Relaxed surfaces of Cs2HgCdBr6 (Fm-3m)

Miller indices refer to the conventional cell with roughly a = 11.2 Å. A slab's termination, or an adsorbate's site, needn't be the most stable one. Unless it was free, the lattice is the bulk crystal's, which may come from another functional.

A (210) slab (30 Br, 5 Cd, 10 Cs and 5 Hg atoms), relaxed in r2SCAN with the first 14 atoms held:
50
Lattice="11.1444 0 0 -5.5722 12.4598 0 0 0 28.8569" pbc="T T F"
Br 0 5.001 13.191
Br 5.572 4.967 13.174
Cs -2.786 11.214 13.182
Cs 2.786 11.214 13.182
Br 0 1.237 14.446
Br 5.572 1.255 14.411
Br -2.767 7.476 14.428
Cd 0 7.476 14.428
Br 2.767 7.476 14.428
Hg 5.572 7.476 14.428
Cs 2.786 3.738 15.674
Cs 8.358 3.738 15.674
Br 0 9.951 15.666
Br 5.572 9.985 15.683
Br 0.06 7.214 8.216
Cs 8.482 1.045 8.479
Br -3.335 9.058 8.498
Br 3.217 9.707 8.525
Br 5.902 4.09 9.003
Hg -0.14 9.515 9.064
Cd 5.604 9.837 9.474
Br -0.292 11.925 9.558
Br -0.103 3.413 9.814
Br 5.586 12.166 10.694
Cs 2.646 6.107 10.755
Cs -2.648 6.173 10.805
Cd 5.554 2.99 11.305
Br 3.14 2.208 11.754
Br 5.486 8.458 11.808
Br 7.957 2.098 11.852
Br 0.017 8.769 11.974
Hg 0.023 2.319 12.117
Hg 5.549 0.173 16.74
Br -0.017 6.182 16.883
Br 8.759 0.394 17.005
Br 5.658 6.494 17.049
Br 2.432 0.284 17.103
Cd 5.59 11.961 17.552
Cs -2.646 8.845 18.102
Cs 2.648 8.779 18.052
Br 5.558 2.786 18.163
Br 0.103 11.538 19.043
Br 0.292 3.026 19.298
Cd 5.541 5.115 19.383
Hg 0.14 5.436 19.793
Br 5.242 10.862 19.854
Br 7.927 5.245 20.332
Cs 8.235 1.447 20.378
Br 3.335 5.893 20.359
Br -0.06 7.738 20.641

A (210) slab (30 Br, 5 Cd, 10 Cs and 5 Hg atoms), relaxed in r2SCAN with the first 20 atoms held:
50
Lattice="11.1444 0 0 -5.5722 12.4598 0 0 0 30.0601" pbc="T T F"
Br 0 1.255 13.14
Br 5.572 1.237 13.174
Br -2.805 7.476 13.157
Hg 0 7.476 13.157
Br 2.805 7.476 13.157
Cd 5.572 7.476 13.157
Cs 2.786 3.738 14.403
Cs 8.358 3.738 14.403
Br 0 9.985 14.411
Br 5.572 9.951 14.394
Hg 0 0 15.649
Br 2.805 0 15.649
Cd 5.572 0 15.649
Br 8.339 0 15.649
Br 5.572 6.238 15.632
Br 0 6.221 15.666
Br 0 2.509 16.903
Br 5.572 2.475 16.886
Cs -2.786 8.722 16.895
Cs 2.786 8.722 16.895
Br 0 4.305 8.095
Br 0 0.183 9.547
Cs -2.691 6.178 9.785
Cs 2.691 6.178 9.785
Br 3.158 2.26 9.948
Br 7.987 2.26 9.948
Cd 0 2.652 10.105
Hg 5.572 2.469 10.637
Br 0 8.557 10.691
Br 5.572 8.591 10.683
Br 0 4.64 11.909
Br 5.572 4.964 11.916
Cs -2.987 11.222 12.029
Cs 2.987 11.222 12.029
Br 5.572 11.112 18.093
Hg 5.572 5.047 18.201
Br 0 11.351 18.156
Cd 0 4.933 18.303
Br 3.09 4.988 18.663
Br 8.054 4.988 18.663
Br 0 7.478 19.073
Cs 2.587 1.175 19.293
Cs 8.558 1.175 19.293
Br 5.572 7.698 20.043
Br 0 3.596 20.497
Hg 0 9.854 20.67
Cd 5.572 10.1 20.676
Br -2.413 10.267 21.18
Br 2.413 10.267 21.18
Br 5.572 12.247 21.917

A (211) slab (30 Br, 5 Cd, 10 Cs and 5 Hg atoms), relaxed in r2SCAN with the first 14 atoms held:
50
Lattice="7.8803 0 0 0 19.3026 0 0 0 27.7698" pbc="T T F"
Br 1.984 4.815 12.74
Br 5.897 4.815 12.74
Br 1.957 14.488 12.755
Br 5.924 14.488 12.755
Cs 0 1.609 13.885
Br 3.94 1.62 13.869
Hg 0 6.434 13.885
Br 3.94 11.249 13.901
Cs 0 11.26 13.885
Cd 0 16.086 13.885
Br 1.984 8.054 15.03
Br 5.897 8.054 15.03
Br 1.957 17.683 15.015
Br 5.924 17.683 15.015
Br 7.221 8.037 7.543
Br 6.003 17.626 8.191
Hg 7.5 0 9.203
Br 3.667 5.408 9.175
Cs 7.645 4.986 9.36
Cd 0.09 9.576 9.364
Br 1.404 1.683 9.539
Br 3.899 14.147 9.565
Br 2.352 10.72 9.749
Cs 7.832 14.456 9.663
Br 5.226 1.689 10.399
Br 6.272 11.205 10.506
Cd 3.92 3.795 11.167
Br 0.147 17.758 11.614
Br 0.107 7.958 11.654
Cs 4.054 8.141 11.701
Hg 3.88 12.642 11.665
Cs 4.022 17.551 11.746
Cs 4.022 14.62 16.024
Hg 3.88 0.226 16.105
Cs 4.054 4.728 16.069
Br 0.107 4.911 16.116
Br 0.147 14.413 16.156
Cd 3.92 9.073 16.603
Br 6.272 1.664 17.264
Br 5.226 11.18 17.371
Br 2.352 2.148 18.021
Cs 7.832 17.715 18.107
Br 1.404 11.186 18.231
Br 3.899 18.024 18.205
Cd 0.09 3.292 18.406
Cs 7.645 7.883 18.41
Br 3.667 7.46 18.595
Hg 7.5 12.868 18.567
Br 6.003 14.546 19.579
Br 7.221 4.831 20.226

A (311) slab (48 Br, 8 Cd, 16 Cs and 8 Hg atoms), relaxed in r2SCAN with the first 26 atoms held:
80
Lattice="13.649 0 0 4.5497 15.0896 0 0 0 29.8206" pbc="T T F"
Br 5.679 2.403 12.407
Br 7.954 9.948 12.407
Hg 0 0 13.23
Hg 2.275 7.545 13.23
Br 2.29 1.381 14.076
Cs 9.099 1.372 14.07
Br 3.42 5.128 14.076
Br 10.245 5.142 14.053
Br 4.565 8.926 14.076
Cs 11.374 8.917 14.07
Br 5.695 12.672 14.076
Br 12.519 12.687 14.053
Cd 4.55 2.744 14.91
Cd 6.825 10.288 14.91
Br 5.679 0.359 15.745
Br 6.809 4.106 15.745
Br 7.954 7.904 15.745
Br 9.084 11.651 15.745
Br 12.504 0.345 15.768
Cs 13.649 4.115 15.75
Br 14.779 7.89 15.768
Cs 15.924 11.66 15.75
Hg 9.099 5.487 16.59
Hg 11.374 13.032 16.59
Br 3.42 3.084 17.413
Br 5.695 10.629 17.413
Br 3.783 4.263 7.634
Br 6.311 8.342 8.196
Cd 5.168 6.136 8.598
Br 7.883 11.898 8.922
Br 15.132 12.012 8.874
Br 4.418 0.483 9.018
Cs 11.504 0.554 9.249
Br 11.311 4.305 9.171
Cs 13.687 8.604 9.256
Br 7.34 4.424 9.377
Hg 5.998 2.302 9.451
Hg 8.888 9.765 9.601
Br 10.037 7.596 9.922
Br 8.197 0.223 10.491
Br 3.52 6.935 10.623
Br 11.602 11.164 10.76
Br 5.539 14.77 10.79
Cs 2.198 3.252 10.925
Cs 4.589 11.029 10.859
Cd 13.623 12.818 10.92
Cd 11.419 4.757 11.663
Br 13.553 6.232 12.159
Br 12.292 2.375 12.43
Br 14.873 9.793 12.431
Br 15.736 13.564 12.412
Cs 9.159 13.689 12.391
Cs 6.758 6.278 12.633
Cs 4.616 6.754 17.187
Br 10.15 3.239 17.39
Br 12.732 10.657 17.39
Cs 6.765 14.433 17.429
Br 13.837 14.558 17.409
Br 11.47 6.799 17.661
Cd 13.604 8.274 18.158
Cd 11.4 0.214 18.901
Cs 9.177 9.78 18.896
Cs 6.785 2.003 18.962
Br 10.385 13.352 19.03
Br 13.421 1.868 19.061
Br 7.854 6.097 19.198
Br 16.826 12.809 19.33
Br 14.986 5.436 19.898
Hg 2.486 3.266 20.22
Br 4.035 8.608 20.444
Hg 5.376 10.73 20.37
Cs 11.337 4.427 20.564
Br 13.712 8.727 20.649
Cs 13.519 12.478 20.572
Br 6.956 12.549 20.803
Br 9.891 1.02 20.946
Br 3.491 1.134 20.899
Cd 6.207 6.896 21.223
Br 5.063 4.69 21.624
Br 7.591 8.769 22.187

A (110) slab (18 Br, 3 Cd, 6 Cs and 3 Hg atoms), relaxed in r2SCAN with the first 14 atoms held:
30
Lattice="7.8803 0 0 0 11.1444 0 0 0 28.2274" pbc="T T F"
Br 1.957 5.572 12.13
Br 5.924 5.572 12.13
Br 1.984 0 12.157
Br 5.897 0 12.157
Cd 3.94 0 14.114
Cs 0 2.786 14.114
Br 3.94 2.767 14.114
Hg 3.94 5.572 14.114
Cs 0 8.358 14.114
Br 3.94 8.377 14.114
Br 1.984 0 16.07
Br 5.897 0 16.07
Br 1.957 5.572 16.097
Br 5.924 5.572 16.097
Br 2.381 0 8.094
Br 5.499 0 8.094
Hg 0 0 8.408
Br 0 3.228 9.3
Br 0 7.916 9.3
Cd 0 5.572 10.279
Cs 3.94 2.53 10.474
Cs 3.94 8.615 10.474
Cs 3.94 2.53 17.754
Cs 3.94 8.615 17.754
Cd 0 5.572 17.948
Br 0 3.228 18.927
Br 0 7.916 18.927
Hg 0 0 19.819
Br 2.381 0 20.133
Br 5.499 0 20.133
